Relaxed point defects in YSc3O6 (Ia-3)

Each is one defect in a periodic cell, named by the atoms that it adds and removes. Nearby atoms may have rearranged, and its site needn't be the most stable one. Unless it was free, the lattice is the bulk crystal's, which may come from another functional.

Co in place of one Y atom (CoO48Sc24Y7, atomic moments summing to 2 μB), loosely relaxed in r2SCAN:
80
Lattice="0 0 -10.0318 0 10.0318 0 10.0318 0 0" pbc="T T T"
Sc 7.593 2.117 -10.023
Sc 2.488 2.802 -10.021
O 8.599 8.702 -9.088
O 3.568 1.34 -9.005
O 6.53 3.68 -9.022
O 1.461 6.397 -9.018
O 9.209 1.299 -8.82
O 1.022 3.559 -8.703
O 6.033 6.519 -8.723
O 3.932 8.566 -8.713
O 1.227 9.175 -8.699
O 6.405 1.012 -8.576
O 8.705 6.05 -8.563
O 3.701 4.005 -8.531
Sc 10.025 7.571 -7.91
Sc 5.045 2.515 -7.846
Sc 2.786 0.038 -7.553
Sc 7.898 9.977 -7.582
Sc 2.193 5.043 -7.523
Sc 7.228 5.014 -7.539
Sc 0.042 2.48 -7.245
Sc 4.995 7.528 -7.231
O 1.337 1.028 -6.471
O 8.732 3.98 -6.533
O 3.685 6.05 -6.493
O 6.335 9.003 -6.531
O 9.01 8.546 -6.374
O 4.002 1.497 -6.343
O 6.053 3.533 -6.345
O 1.012 6.528 -6.347
O 8.572 1.323 -6.111
O 6.493 6.335 -6.055
O 1.491 3.692 -6.045
O 3.489 8.734 -6.046
Sc 2.52 2.199 -5.001
Sc 7.542 2.8 -5.034
Y 0 5.017 -5.021
Y 5.014 5.016 -5.018
Sc 2.487 7.233 -5.006
Sc 7.509 7.829 -5.04
Y 5.014 10.029 -5.019
Y 10.029 10.03 -5.022
O 6.539 1.297 -3.994
O 3.534 3.693 -3.985
O 8.539 6.337 -3.996
O 1.454 8.709 -3.929
O 1.016 1.482 -3.668
O 9.018 3.505 -3.694
O 3.974 6.497 -3.696
O 6.029 8.533 -3.698
O 8.691 9.003 -3.569
O 3.694 1.028 -3.511
O 6.343 3.979 -3.549
O 1.297 6.05 -3.506
Sc 5.034 2.503 -2.807
Sc 9.986 7.55 -2.796
Sc 2.133 0.053 -2.459
Sc 2.803 5.016 -2.5
Sc 7.832 4.988 -2.518
Sc 7.24 9.991 -2.487
Sc 4.984 7.515 -2.197
Sc 0.002 2.459 -2.131
O 1.323 3.98 -1.479
O 6.326 6.025 -1.509
O 3.624 9.017 -1.465
O 8.8 0.856 -1.342
O 6.098 1.464 -1.327
O 3.995 3.509 -1.317
O 9.007 6.469 -1.338
O 0.818 8.733 -1.222
O 1.429 1.328 -0.954
O 8.568 3.635 -1.022
O 3.499 6.353 -1.016
O 6.458 8.69 -1.034
Y 5.013 0 -0.005
Co 10.03 0 -0.004
Y -0.001 5.016 -0.003
Y 5.013 5.014 -0.006
Sc 7.541 7.228 -0.021
Sc 2.435 7.916 -0.018

Co in place of one Y atom (CoO48Sc24Y7, charge +2, atomic moments summing to 1.9 μB), loosely relaxed in r2SCAN:
80
Lattice="0 0 -10.0318 0 10.0318 0 10.0318 0 0" pbc="T T T"
Sc 7.554 2.14 -10.014
Sc 2.511 2.815 -9.956
O 8.767 8.824 -9.258
O 3.576 1.342 -9.015
O 6.533 3.687 -9.018
O 1.461 6.411 -9.016
O 9.258 1.27 -8.835
O 1.209 9.249 -8.765
O 1.019 3.571 -8.692
O 6.038 6.549 -8.744
O 3.896 8.573 -8.711
O 6.422 1.018 -8.576
O 8.706 6.138 -8.579
O 3.688 3.998 -8.541
Sc 0.032 7.554 -7.896
Sc 5.055 2.527 -7.834
Sc 7.893 10 -7.561
Sc 2.816 0.079 -7.525
Sc 7.23 5.04 -7.537
Sc 2.2 5.054 -7.504
Sc 0.08 2.509 -7.211
Sc 4.991 7.53 -7.235
O 8.736 3.991 -6.554
O 1.342 1.021 -6.457
O 3.686 6.057 -6.494
O 6.342 9.014 -6.543
O 9.012 8.567 -6.424
O 3.999 1.495 -6.344
O 6.057 3.543 -6.35
O 1.018 6.533 -6.345
O 8.571 1.323 -6.144
O 6.488 6.344 -6.064
O 1.495 3.69 -6.034
O 3.485 8.738 -6.043
Sc 7.499 7.83 -5.06
Y 0 0.001 -5.02
Y 5.014 -0.001 -5.02
Sc 2.527 2.199 -4.979
Sc 7.529 2.798 -5.045
Y 5.014 5.016 -5.022
Y 10.029 5.012 -5.02
Sc 2.5 7.232 -4.996
O 6.544 1.293 -3.996
O 3.541 3.686 -3.978
O 8.534 6.34 -4.006
O 1.457 8.706 -3.898
O 9.009 3.495 -3.694
O 3.971 6.487 -3.691
O 6.029 8.535 -3.696
O 1.017 1.464 -3.614
O 8.686 9.011 -3.585
O 3.687 1.017 -3.498
O 6.341 3.973 -3.549
O 1.29 6.039 -3.489
Sc 5.037 2.501 -2.803
Sc 9.948 7.523 -2.828
Sc 2.135 0.03 -2.48
Sc 2.796 4.99 -2.506
Sc 7.828 4.976 -2.536
Sc 7.213 9.951 -2.515
Sc 4.974 7.504 -2.208
Sc 9.996 2.477 -2.142
O 1.323 3.894 -1.461
O 6.339 6.032 -1.502
O 3.606 9.011 -1.463
O 8.819 0.782 -1.276
O 6.132 1.458 -1.33
O 3.991 3.485 -1.296
O 9.009 6.459 -1.349
O 0.772 8.76 -1.206
O 8.566 3.618 -1.024
O 3.496 6.341 -1.023
O 6.452 8.688 -1.025
O 1.262 1.205 -0.782
Sc 7.517 7.214 -0.084
Co -0.001 0 -0.004
Y 5.015 0 -0.004
Y 5.017 5.016 -0.002
Y 10.028 5.014 -0.004
Sc 2.474 7.889 -0.026

Co in place of one Y atom (CoO48Sc24Y7, charge +4, atomic moments summing to 3.7 μB), loosely relaxed in r2SCAN:
80
Lattice="0 0 -10.0318 0 10.0318 0 10.0318 0 0" pbc="T T T"
Sc 7.563 2.139 -10.005
Sc 2.501 2.808 -9.95
O 8.753 8.842 -9.275
O 3.571 1.344 -9.011
O 6.54 3.683 -9.013
O 1.465 6.421 -9.016
O 9.276 1.275 -8.85
O 1.183 9.275 -8.76
O 1.023 3.574 -8.692
O 6.043 6.551 -8.745
O 3.887 8.571 -8.717
O 6.42 1.02 -8.568
O 8.707 6.142 -8.573
O 3.69 3.996 -8.537
Sc 0.029 7.559 -7.895
Sc 5.051 2.521 -7.835
Sc 7.893 9.998 -7.565
Sc 2.806 0.084 -7.533
Sc 7.245 5.044 -7.547
Sc 2.199 5.055 -7.514
Sc 4.979 7.539 -7.252
Sc 0.084 2.503 -7.227
O 8.734 3.985 -6.556
O 6.345 9.008 -6.55
O 1.343 1.024 -6.461
O 3.686 6.064 -6.498
O 9.008 8.563 -6.422
O 3.996 1.498 -6.342
O 6.064 3.536 -6.348
O 1.018 6.541 -6.348
O 8.569 1.322 -6.149
O 6.493 6.344 -6.073
O 3.483 8.741 -6.051
O 1.497 3.692 -6.039
Sc 7.512 7.827 -5.056
Y 10.03 0.001 -5.02
Sc 2.517 2.202 -4.982
Sc 7.538 2.783 -5.045
Y 5.015 5.017 -5.022
Y 10.029 5.015 -5.022
Sc 2.491 7.249 -4.994
Y 5.015 10.03 -5.019
O 6.545 1.29 -3.99
O 3.539 3.687 -3.97
O 8.53 6.335 -4.001
O 1.459 8.709 -3.892
O 9.01 3.491 -3.69
O 3.963 6.492 -3.694
O 6.034 8.532 -3.7
O 1.02 1.467 -3.616
O 8.686 9.006 -3.58
O 3.685 1.023 -3.492
O 6.339 3.965 -3.546
O 1.291 6.045 -3.486
Sc 5.048 2.491 -2.784
Sc 9.944 7.529 -2.812
Sc 2.136 0.03 -2.476
Sc 2.784 4.986 -2.495
Sc 7.822 4.975 -2.526
Sc 7.222 9.947 -2.507
Sc 4.978 7.51 -2.209
Sc 9.996 2.47 -2.146
O 1.319 3.888 -1.467
O 6.335 6.035 -1.503
O 3.611 9.01 -1.473
O 8.844 0.757 -1.28
O 6.143 1.46 -1.322
O 3.985 3.483 -1.295
O 9.005 6.453 -1.35
O 0.757 8.754 -1.192
O 8.563 3.612 -1.025
O 3.491 6.347 -1.025
O 6.455 8.687 -1.029
O 1.274 1.185 -0.761
Sc 7.528 7.223 -0.091
Co 0 0.001 -0.002
Y 5.013 0.001 -0.005
Y 5.016 5.014 -0.003
Y 10.03 5.015 -0.002
Sc 2.468 7.892 -0.037

Co in place of one Y atom (CoO48Sc24Y7, charge +3, atomic moments summing to 2.8 μB), relaxed in r2SCAN:
80
Lattice="0 0 -10.0318 0 10.0318 0 10.0318 0 0" pbc="T T T"
Sc 7.557 2.14 -10.005
Sc 2.505 2.812 -9.953
O 8.755 8.844 -9.28
O 3.572 1.343 -9.014
O 6.535 3.682 -9.019
O 1.46 6.421 -9.017
O 9.265 1.279 -8.843
O 1.184 9.274 -8.761
O 1.023 3.576 -8.691
O 6.043 6.547 -8.745
O 3.888 8.57 -8.713
O 6.417 1.017 -8.573
O 8.707 6.141 -8.574
O 3.687 3.996 -8.54
Sc 0.027 7.556 -7.895
Sc 5.055 2.526 -7.833
Sc 7.891 10.004 -7.562
Sc 2.81 0.083 -7.529
Sc 7.235 5.04 -7.537
Sc 2.199 5.057 -7.508
Sc 0.079 2.508 -7.223
Sc 4.99 7.53 -7.242
O 8.736 3.988 -6.551
O 1.341 1.023 -6.461
O 3.684 6.06 -6.498
O 6.345 9.013 -6.545
O 1.014 6.54 -6.352
O 9.011 8.569 -6.425
O 3.993 1.493 -6.347
O 6.059 3.537 -6.349
O 8.569 1.322 -6.145
O 6.492 6.345 -6.066
O 1.495 3.689 -6.039
O 3.485 8.74 -6.05
Sc 7.502 7.829 -5.063
Y 0 0 -5.019
Y 5.015 0 -5.02
Sc 2.526 2.201 -4.977
Sc 7.529 2.793 -5.045
Y 5.014 5.016 -5.021
Y 10.03 5.014 -5.021
Sc 2.5 7.237 -4.997
O 6.545 1.291 -3.99
O 3.537 3.685 -3.975
O 8.534 6.342 -4.002
O 1.46 8.708 -3.896
O 9.014 3.49 -3.688
O 3.969 6.493 -3.691
O 6.035 8.536 -3.693
O 1.018 1.464 -3.614
O 8.687 9.007 -3.581
O 3.683 1.017 -3.495
O 6.344 3.97 -3.544
O 1.292 6.043 -3.49
Sc 5.039 2.5 -2.798
Sc 9.949 7.523 -2.818
Sc 2.136 0.027 -2.478
Sc 2.794 4.991 -2.505
Sc 7.829 4.973 -2.533
Sc 7.218 9.946 -2.511
Sc 4.972 7.503 -2.207
Sc 10.002 2.475 -2.144
O 1.322 3.891 -1.467
O 6.342 6.035 -1.501
O 3.611 9.012 -1.468
O 8.843 0.756 -1.28
O 6.14 1.459 -1.326
O 3.986 3.484 -1.295
O 9.006 6.453 -1.35
O 0.762 8.752 -1.197
O 8.567 3.609 -1.023
O 3.492 6.348 -1.021
O 6.456 8.686 -1.026
O 1.273 1.187 -0.762
Sc 7.524 7.217 -0.088
Y 5.013 -0.001 -0.004
Co 10.03 0 -0.004
Y 5.015 5.016 -0.004
Y 10.029 5.014 -0.003
Sc 2.471 7.891 -0.035

Co in place of one Y atom (CoO96Sc48Y15, charge -2, atomic moments summing to 2 μB), relaxed in r2SCAN:
160
Lattice="-10.0318 -10.0318 0 -10.0318 0 -10.0318 0 -10.0318 -10.0318" pbc="T T T"
Co -20.052 -20.045 -20.046
O -11.531 -11.368 -19.039
O -14.025 -13.558 -18.743
O -16.352 -16.054 -18.556
Sc -12.839 -15.037 -17.564
Sc -12.165 -10.03 -17.629
Sc -10.031 -7.557 -17.283
Sc -15.029 -12.53 -17.246
O -16.364 -14.013 -16.523
O -13.713 -11.049 -16.533
O -8.693 -8.995 -16.505
O -16.054 -18.556 -16.352
O -14.014 -16.523 -16.364
O -11.038 -11.512 -16.369
O -18.556 -16.352 -16.054
O -13.555 -13.723 -16.069
O -11.501 -8.707 -16.057
Sc -12.535 -12.217 -15.065
Y -10.025 -10.028 -15.055
Sc -12.531 -17.246 -15.029
Y -15.043 -15.043 -15.044
Sc -17.564 -12.839 -15.037
Sc -7.519 -7.825 -15.047
O -13.558 -18.743 -14.025
O -16.523 -16.364 -14.014
O -11.517 -13.721 -14.025
O -8.545 -11.356 -14.02
O -13.562 -8.714 -14.024
O -11.049 -16.533 -13.714
O -16.068 -13.555 -13.723
O -14.025 -11.517 -13.722
O -9.006 -8.548 -13.714
O -11.051 -6.508 -13.727
O -13.723 -16.069 -13.555
O -18.743 -14.025 -13.558
O -8.714 -14.025 -13.562
O -11.352 -11.05 -13.562
O -6.337 -9.012 -13.555
Sc -10.035 -12.542 -12.852
Sc -15.037 -17.564 -12.839
Sc -12.217 -15.065 -12.535
Sc -17.246 -15.029 -12.531
Sc -12.852 -10.035 -12.542
Sc -7.833 -10.032 -12.54
Sc -2.78 -10.031 -12.506
Sc -12.239 -5.015 -12.544
Sc -10.03 -17.628 -12.165
Sc -15.065 -12.534 -12.217
Sc -5.015 -12.544 -12.239
Sc -10.031 -7.523 -12.23
O -11.369 -19.038 -11.531
O -8.707 -16.057 -11.5
O -13.722 -14.025 -11.517
O -6.349 -11.057 -11.516
O -16.369 -11.038 -11.512
O -11.352 -9.016 -11.518
O -8.707 -6.043 -11.518
O -11.049 -13.562 -11.352
O -19.038 -11.532 -11.369
O -9.016 -11.518 -11.352
O -4.007 -8.562 -11.356
O -14.02 -8.545 -11.356
O -11.069 -3.557 -11.37
O -6.038 -6.501 -11.35
O -6.509 -13.727 -11.051
O -3.557 -11.37 -11.069
O -11.516 -6.349 -11.058
O -11.512 -16.369 -11.038
O -16.533 -13.713 -11.049
O -13.562 -11.352 -11.05
O -8.545 -8.711 -11.047
Sc -7.558 -17.284 -10.031
Y -10.028 -15.055 -10.025
Sc -12.542 -12.852 -10.035
Sc -17.629 -12.165 -10.031
Sc -7.523 -12.23 -10.031
Y -15.055 -10.025 -10.028
Y -10.031 -10.031 -10.031
Y -5.008 -10.039 -10.036
Sc -2.435 -7.898 -10.034
Sc -12.54 -7.833 -10.033
Sc -7.521 -7.211 -10.028
Y -10.035 -5.008 -10.039
Y -5.016 -5.015 -10.031
Sc -12.506 -2.78 -10.03
O -8.548 -13.714 -9.006
O -11.518 -11.352 -9.016
O -16.505 -8.693 -8.995
O -6.501 -8.711 -9.014
O -13.555 -6.337 -9.012
O -3.53 -6.35 -9.014
O -8.552 -3.694 -9.025
O -8.994 -16.505 -8.693
O -14.025 -13.562 -8.714
O -16.057 -11.5 -8.707
O -6.043 -11.518 -8.707
O -11.047 -8.545 -8.711
O -1.026 -8.529 -8.695
O -9.014 -6.501 -8.711
O -3.694 -9.026 -8.552
O -11.356 -4.006 -8.562
O -11.356 -14.02 -8.545
O -8.711 -11.047 -8.545
O -13.714 -9.006 -8.548
O -6.342 -6.038 -8.546
O -8.696 -1.025 -8.531
Sc -10.034 -2.435 -7.898
Sc -10.032 -12.54 -7.833
Sc -15.048 -7.519 -7.825
Sc -4.998 -7.529 -7.847
Sc -17.284 -10.031 -7.558
Sc -7.825 -15.048 -7.519
Sc -12.23 -10.031 -7.523
Sc -7.211 -10.028 -7.521
Sc -7.847 -4.998 -7.529
Sc -2.817 -5.034 -7.532
Sc -10.028 -7.521 -7.211
Sc -5.027 -2.499 -7.225
O -13.727 -11.051 -6.508
O -8.711 -9.014 -6.501
O -11.349 -6.038 -6.501
O -1.32 -6.038 -6.505
O -6.34 -3.994 -6.508
O -9.012 -13.555 -6.337
O -11.057 -11.516 -6.349
O -6.038 -8.546 -6.342
O -3.994 -6.508 -6.34
O -9.014 -3.53 -6.349
O -6.501 -11.349 -6.039
O -11.518 -8.707 -6.043
O -8.546 -6.342 -6.038
O -3.54 -3.699 -6.049
O -6.505 -1.32 -6.039
Sc -12.544 -12.239 -5.015
Y -10.038 -10.035 -5.008
Y -5.015 -10.031 -5.016
Sc -7.528 -7.847 -4.998
Sc -2.499 -7.224 -5.026
Y -10.031 -5.016 -5.016
Y -5.02 -5.02 -5.02
Y 0 -5.016 -5.016
Sc -7.532 -2.817 -5.034
Y -5.016 0 -5.016
O -8.562 -11.356 -4.007
O -6.508 -6.34 -3.994
O -1.507 -3.711 -4.009
O -9.025 -8.552 -3.694
O -6.049 -3.54 -3.699
O -4.009 -1.507 -3.711
O -11.369 -11.068 -3.557
O -6.349 -9.014 -3.53
O -3.699 -6.05 -3.54
Sc -10.03 -12.506 -2.78
Sc -5.034 -7.533 -2.817
Sc -7.224 -5.027 -2.499
Sc -7.898 -10.034 -2.434
O -3.711 -4.009 -1.507
O -6.039 -6.505 -1.32
O -8.532 -8.696 -1.025
Y -5.016 -5.016 0

Co in place of one Y atom (CoO96Sc48Y15, charge -1, atomic moments summing to 2.9 μB), relaxed in r2SCAN:
160
Lattice="-10.0318 -10.0318 0 -10.0318 0 -10.0318 0 -10.0318 -10.0318" pbc="T T T"
O -11.468 -11.332 -19.1
O -14.019 -13.552 -18.747
O -16.362 -16.064 -18.566
Sc -12.84 -15.036 -17.562
Sc -12.166 -10.041 -17.619
Sc -10.028 -7.553 -17.276
Sc -15.035 -12.531 -17.249
O -16.366 -14.014 -16.526
O -13.711 -11.05 -16.543
O -8.699 -9.002 -16.513
O -16.064 -18.567 -16.362
O -14.014 -16.527 -16.366
O -11.043 -11.51 -16.39
O -18.566 -16.363 -16.063
O -13.558 -13.723 -16.071
O -11.508 -8.709 -16.081
Sc -12.536 -12.222 -15.064
Y -10.034 -10.027 -15.051
Sc -12.53 -17.25 -15.036
Y -15.047 -15.048 -15.047
Sc -17.561 -12.84 -15.036
Sc -7.518 -7.825 -15.045
O -13.551 -18.748 -14.019
O -16.526 -16.366 -14.014
O -11.52 -13.726 -14.026
O -8.552 -11.354 -14.023
O -13.56 -8.714 -14.026
O -11.049 -16.544 -13.711
O -16.07 -13.559 -13.723
O -14.026 -11.52 -13.725
O -9.008 -8.548 -13.719
O -11.052 -6.507 -13.729
O -13.722 -16.071 -13.559
O -18.747 -14.02 -13.552
O -8.713 -14.027 -13.559
O -11.355 -11.055 -13.567
O -6.334 -9.011 -13.555
Sc -10.035 -12.544 -12.85
Sc -15.034 -17.562 -12.84
Sc -12.222 -15.066 -12.536
Sc -17.249 -15.036 -12.531
Sc -12.851 -10.035 -12.543
Sc -7.832 -10.033 -12.541
Sc -2.786 -10.036 -12.51
Sc -12.238 -5.017 -12.545
Sc -10.041 -17.62 -12.166
Sc -15.064 -12.536 -12.222
Sc -5.017 -12.544 -12.238
Sc -10.031 -7.522 -12.231
O -11.329 -19.106 -11.459
O -8.709 -16.084 -11.508
O -13.725 -14.027 -11.52
O -6.345 -11.055 -11.515
O -16.389 -11.043 -11.511
O -11.353 -9.013 -11.518
O -8.709 -6.04 -11.512
O -11.054 -13.569 -11.355
O -9.014 -11.519 -11.353
O -14.024 -8.552 -11.354
O -3.978 -8.555 -11.354
O -11.062 -3.55 -11.365
O -19.101 -11.465 -11.336
O -6.036 -6.504 -11.35
O -6.507 -13.729 -11.052
O -13.567 -11.356 -11.054
O -3.55 -11.365 -11.062
O -11.515 -6.344 -11.055
O -11.509 -16.392 -11.043
O -16.543 -13.711 -11.049
O -8.545 -8.71 -11.049
Sc -7.553 -17.277 -10.028
Y -10.027 -15.053 -10.033
Sc -12.543 -12.851 -10.035
Sc -17.62 -12.166 -10.044
Sc -7.522 -12.232 -10.03
Y -15.052 -10.034 -10.027
Y -10.032 -10.032 -10.032
Y -5.011 -10.03 -10.037
Sc -2.444 -7.897 -10.019
Sc -12.541 -7.832 -10.033
Sc -7.52 -7.212 -10.028
Y -10.036 -5.01 -10.031
Y -5.016 -5.016 -10.031
Sc -12.51 -2.786 -10.036
O -8.549 -13.72 -9.008
O -11.519 -11.353 -9.014
O -16.513 -8.699 -9.001
O -6.496 -8.708 -9.009
O -3.52 -6.352 -9.014
O -13.556 -6.334 -9.011
O -8.554 -3.671 -9.02
O -9.002 -16.514 -8.698
O -14.028 -13.559 -8.714
O -16.086 -11.508 -8.709
O -6.039 -11.512 -8.71
O -0.963 -8.598 -8.727
O -11.049 -8.545 -8.711
O -9.009 -6.495 -8.708
O -11.354 -14.024 -8.551
O -3.674 -9.02 -8.552
O -11.354 -3.98 -8.555
O -8.734 -0.958 -8.604
O -8.71 -11.05 -8.545
O -13.719 -9.008 -8.549
O -6.338 -6.036 -8.543
Sc -10.023 -2.443 -7.897
Sc -10.033 -12.542 -7.832
Sc -15.046 -7.519 -7.825
Sc -4.999 -7.527 -7.841
Sc -17.278 -10.027 -7.553
Sc -7.825 -15.046 -7.519
Sc -12.231 -10.031 -7.523
Sc -7.212 -10.028 -7.52
Sc -7.842 -4.998 -7.527
Sc -2.815 -5.028 -7.532
Sc -10.028 -7.52 -7.213
Sc -5.029 -2.501 -7.224
O -13.73 -11.052 -6.508
O -8.708 -9.009 -6.497
O -11.35 -6.036 -6.504
O -1.316 -6.043 -6.511
O -6.341 -3.992 -6.504
O -9.015 -3.519 -6.352
O -9.011 -13.556 -6.334
O -11.056 -11.515 -6.345
O -6.037 -8.543 -6.338
O -3.993 -6.504 -6.34
O -6.503 -11.35 -6.037
O -11.512 -8.709 -6.04
O -8.543 -6.337 -6.037
O -3.537 -3.697 -6.049
O -6.512 -1.316 -6.044
Sc -12.545 -12.238 -5.018
Y -10.03 -10.036 -5.012
Y -5.016 -10.032 -5.016
Sc -7.527 -7.841 -4.999
Sc -2.502 -7.223 -5.027
Y -10.032 -5.016 -5.016
Y -5.016 -5.016 -5.016
Y 0 -5.016 -5.016
Sc -7.533 -2.814 -5.028
Y -5.016 0 -5.016
O -8.555 -11.355 -3.982
O -6.505 -6.34 -3.993
O -1.497 -3.701 -4
O -9.02 -8.554 -3.674
O -6.049 -3.536 -3.697
O -3.999 -1.497 -3.701
O -11.365 -11.061 -3.55
O -6.353 -9.014 -3.52
O -3.697 -6.05 -3.537
Sc -10.036 -12.51 -2.787
Sc -5.028 -7.533 -2.814
Sc -7.223 -5.028 -2.501
Sc -7.897 -10.022 -2.444
O -3.701 -4 -1.497
O -6.044 -6.512 -1.316
O -8.596 -8.731 -0.963
Y -5.016 -5.016 0
Co 0 0 0

Co in place of one Y atom (CoO96Sc48Y15, charge +1, atomic moments summing to 1 μB), relaxed in r2SCAN:
160
Lattice="-10.0318 -10.0318 0 -10.0318 0 -10.0318 0 -10.0318 -10.0318" pbc="T T T"
O -11.311 -11.254 -19.25
O -14.011 -13.538 -18.76
O -16.381 -16.071 -18.577
Sc -12.84 -15.028 -17.559
Sc -12.155 -10.06 -17.605
Sc -15.045 -12.533 -17.255
Sc -9.981 -7.545 -17.262
O -13.71 -11.047 -16.559
O -16.371 -14.016 -16.528
O -8.696 -9.016 -16.513
O -16.071 -18.577 -16.381
O -14.017 -16.528 -16.371
O -11.051 -11.504 -16.44
O -18.578 -16.381 -16.071
O -13.567 -13.722 -16.081
O -11.506 -8.708 -16.149
Sc -12.548 -12.23 -15.066
Sc -12.534 -17.255 -15.045
Y -15.048 -15.048 -15.048
Sc -17.559 -12.84 -15.029
Y -10.038 -10.032 -15.05
Sc -7.514 -7.831 -15.03
O -13.538 -18.76 -14.01
O -16.528 -16.371 -14.017
O -11.528 -13.733 -14.033
O -8.561 -11.355 -14.026
O -13.548 -8.718 -14.036
O -11.047 -16.559 -13.71
O -16.081 -13.567 -13.722
O -14.034 -11.528 -13.733
O -9.012 -8.554 -13.725
O -11.053 -6.509 -13.734
O -13.722 -16.081 -13.567
O -11.363 -11.062 -13.587
O -6.329 -9.01 -13.554
O -18.76 -14.011 -13.537
O -8.718 -14.037 -13.548
Sc -10.038 -12.545 -12.851
Sc -15.029 -17.559 -12.84
Sc -12.23 -15.065 -12.547
Sc -17.255 -15.045 -12.533
Sc -2.801 -10.083 -12.519
Sc -12.851 -10.038 -12.545
Sc -7.835 -10.034 -12.537
Sc -12.232 -5.032 -12.549
Sc -10.061 -17.605 -12.155
Sc -15.065 -12.547 -12.23
Sc -5.033 -12.549 -12.232
Sc -10.029 -7.526 -12.228
O -8.708 -16.15 -11.506
O -13.733 -14.033 -11.529
O -16.44 -11.051 -11.504
O -6.339 -11.051 -11.51
O -11.354 -9.015 -11.522
O -8.708 -6.037 -11.502
O -11.062 -13.587 -11.363
O -9.016 -11.523 -11.354
O -14.026 -8.561 -11.355
O -3.913 -8.557 -11.355
O -11.048 -3.55 -11.367
O -11.255 -19.249 -11.311
O -19.25 -11.312 -11.254
O -6.027 -6.515 -11.345
O -11.504 -16.44 -11.051
O -6.509 -13.734 -11.053
O -13.587 -11.363 -11.062
O -11.51 -6.339 -11.051
O -16.56 -13.71 -11.047
O -3.551 -11.367 -11.048
O -8.541 -8.709 -11.048
Sc -17.605 -12.155 -10.061
Sc -12.519 -2.801 -10.082
Sc -7.545 -17.262 -9.981
Y -10.032 -15.049 -10.038
Sc -12.545 -12.851 -10.038
Sc -7.526 -12.228 -10.029
Y -15.049 -10.038 -10.032
Y -10.032 -10.031 -10.032
Y -5.014 -10.025 -10.031
Sc -2.459 -7.908 -10.003
Sc -12.537 -7.835 -10.035
Sc -7.518 -7.212 -10.026
Y -10.031 -5.014 -10.025
Y -5.016 -5.016 -10.032
O -8.554 -13.725 -9.012
O -11.523 -11.354 -9.016
O -16.513 -8.696 -9.016
O -6.476 -8.7 -9.001
O -3.504 -6.353 -9.016
O -13.554 -6.329 -9.01
O -8.559 -3.624 -9.012
O -0.814 -8.751 -8.809
O -8.809 -0.814 -8.752
O -9.016 -16.513 -8.696
O -14.037 -13.548 -8.718
O -16.15 -11.506 -8.708
O -6.037 -11.502 -8.708
O -11.048 -8.541 -8.71
O -9.002 -6.476 -8.701
O -11.355 -14.026 -8.561
O -13.725 -9.012 -8.554
O -3.624 -9.012 -8.559
O -11.355 -3.913 -8.557
O -8.71 -11.048 -8.541
O -6.33 -6.03 -8.535
Sc -10.002 -2.458 -7.908
Sc -10.034 -12.537 -7.835
Sc -15.03 -7.514 -7.832
Sc -4.998 -7.516 -7.833
Sc -7.831 -15.03 -7.514
Sc -17.262 -9.98 -7.545
Sc -12.228 -10.029 -7.526
Sc -7.213 -10.025 -7.518
Sc -7.833 -4.998 -7.516
Sc -2.808 -5.018 -7.53
Sc -10.026 -7.518 -7.213
Sc -5.035 -2.504 -7.223
O -13.734 -11.053 -6.509
O -8.701 -9.001 -6.476
O -1.303 -6.052 -6.526
O -11.345 -6.026 -6.516
O -6.342 -3.982 -6.496
O -9.016 -3.503 -6.353
O -9.01 -13.554 -6.329
O -11.051 -11.509 -6.339
O -6.03 -8.535 -6.33
O -3.983 -6.496 -6.341
O -6.526 -1.303 -6.053
O -6.515 -11.345 -6.027
O -11.503 -8.708 -6.037
O -8.535 -6.33 -6.03
O -3.535 -3.692 -6.046
Sc -12.55 -12.232 -5.033
Y -10.025 -10.031 -5.014
Y -5.016 -10.031 -5.016
Sc -7.516 -7.833 -4.997
Sc -2.504 -7.223 -5.034
Y -10.032 -5.016 -5.016
Y -5.015 -5.015 -5.015
Y 0 -5.016 -5.016
Sc -7.53 -2.808 -5.019
Y -5.016 0 -5.016
O -6.496 -6.341 -3.983
O -1.486 -3.682 -3.992
O -8.557 -11.355 -3.914
O -6.046 -3.535 -3.692
O -3.992 -1.486 -3.682
O -11.367 -11.047 -3.55
O -9.012 -8.559 -3.624
O -6.353 -9.016 -3.504
O -3.692 -6.047 -3.535
Sc -10.083 -12.518 -2.801
Sc -5.018 -7.53 -2.808
Sc -7.908 -10.003 -2.459
Sc -7.223 -5.035 -2.504
O -3.682 -3.992 -1.486
O -6.053 -6.525 -1.303
O -8.752 -8.809 -0.814
Y -5.016 -5.016 0
Co 0 0 0
